Relaxed surfaces of WTiTa6P8 (Cmm2)

Miller indices refer to the conventional cell with roughly a = 6.6 Å, b = 6.6 Å, c = 11.3 Å. A slab's termination, or an adsorbate's site, needn't be the most stable one. Unless it was free, the lattice is the bulk crystal's, which may come from another functional.

A (001) slab (8 P, 6 Ta, 1 Ti and 1 W atoms), relaxed in RPBE with the first 10 atoms held:
16
Lattice="4.7189 0 0 -0.0086 4.7189 0 0 0 24.4444" pbc="T T F"
Ti 2.355 2.359 6.285
W 0 0 6.486
P 2.359 0 7.051
P -0.004 2.359 7.051
Ta 1.182 1.184 9.024
Ta 3.528 3.535 9.024
P 3.538 1.179 9.986
P 1.172 3.54 9.986
Ta 2.359 0 11.905
Ta -0.004 2.359 11.905
P 0 0 12.888
P 2.355 2.359 12.884
Ta 3.537 1.18 14.812
Ta 1.173 3.539 14.812
P 1.177 1.179 15.793
P 3.533 3.54 15.793

A (001) slab with N added as an adsorbate (1 N, 16 P, 12 Ta, 2 Ti and 2 W atoms), relaxed in RPBE with the first 20 atoms held:
33
Lattice="4.7103 4.7189 0 -4.7276 4.7189 0 0 0 24.4444" pbc="T T F"
P 1.179 1.181 6.169
P -1.187 3.538 6.169
P 3.532 3.538 6.169
P 1.17 5.9 6.169
Ta -1.179 1.177 7.149
Ta -3.548 3.542 7.149
Ta 1.171 3.542 7.149
Ta -1.188 5.896 7.149
P 0 0 9.088
P -2.364 2.359 9.07
P 2.355 2.359 9.07
P -0.009 4.719 9.088
Ta -0.004 2.359 10.04
Ta -2.368 4.719 10.04
Ta 2.351 4.719 10.04
Ta -0.013 7.078 10.04
P -1.181 1.179 11.958
P -3.547 3.54 11.958
P 1.172 3.54 11.958
P -1.189 5.898 11.958
Ta -1.196 3.529 12.909
Ta 1.179 5.909 12.91
Ta 1.181 1.183 12.953
Ta 3.53 3.536 12.954
P -0.004 2.374 14.901
P -2.352 4.72 14.9
P 2.335 4.718 14.902
P -0.014 7.062 14.901
W -4.727 4.718 15.416
Ti -2.364 2.36 15.6
Ti 2.355 2.359 15.658
W -0.01 4.718 15.809
N -0.014 4.719 17.547

A (001) slab (16 P, 12 Ta, 2 Ti and 2 W atoms), relaxed in RPBE with the first 20 atoms held:
32
Lattice="4.7103 4.7189 0 -4.7276 4.7189 0 0 0 24.4444" pbc="T T F"
P 1.179 1.181 6.169
P -1.187 3.538 6.169
P 3.532 3.538 6.169
P 1.17 5.9 6.169
Ta -1.179 1.177 7.149
Ta -3.548 3.542 7.149
Ta 1.171 3.542 7.149
Ta -1.188 5.896 7.149
P 0 0 9.088
P -2.364 2.359 9.07
P 2.355 2.359 9.07
P -0.009 4.719 9.088
Ta -0.004 2.359 10.04
Ta -2.368 4.719 10.04
Ta 2.351 4.719 10.04
Ta -0.013 7.078 10.04
P -1.181 1.179 11.958
P -3.547 3.54 11.958
P 1.172 3.54 11.958
P -1.189 5.898 11.958
Ta 1.172 1.175 12.933
Ta -1.181 3.545 12.933
Ta 3.538 3.545 12.933
Ta 1.163 5.893 12.933
P -0.004 2.361 14.907
P -2.368 4.719 14.906
P 2.35 4.718 14.907
P -0.013 7.079 14.906
W -0.001 0.001 15.461
W -0.009 4.719 15.464
Ti -2.364 2.36 15.674
Ti -2.372 7.078 15.677
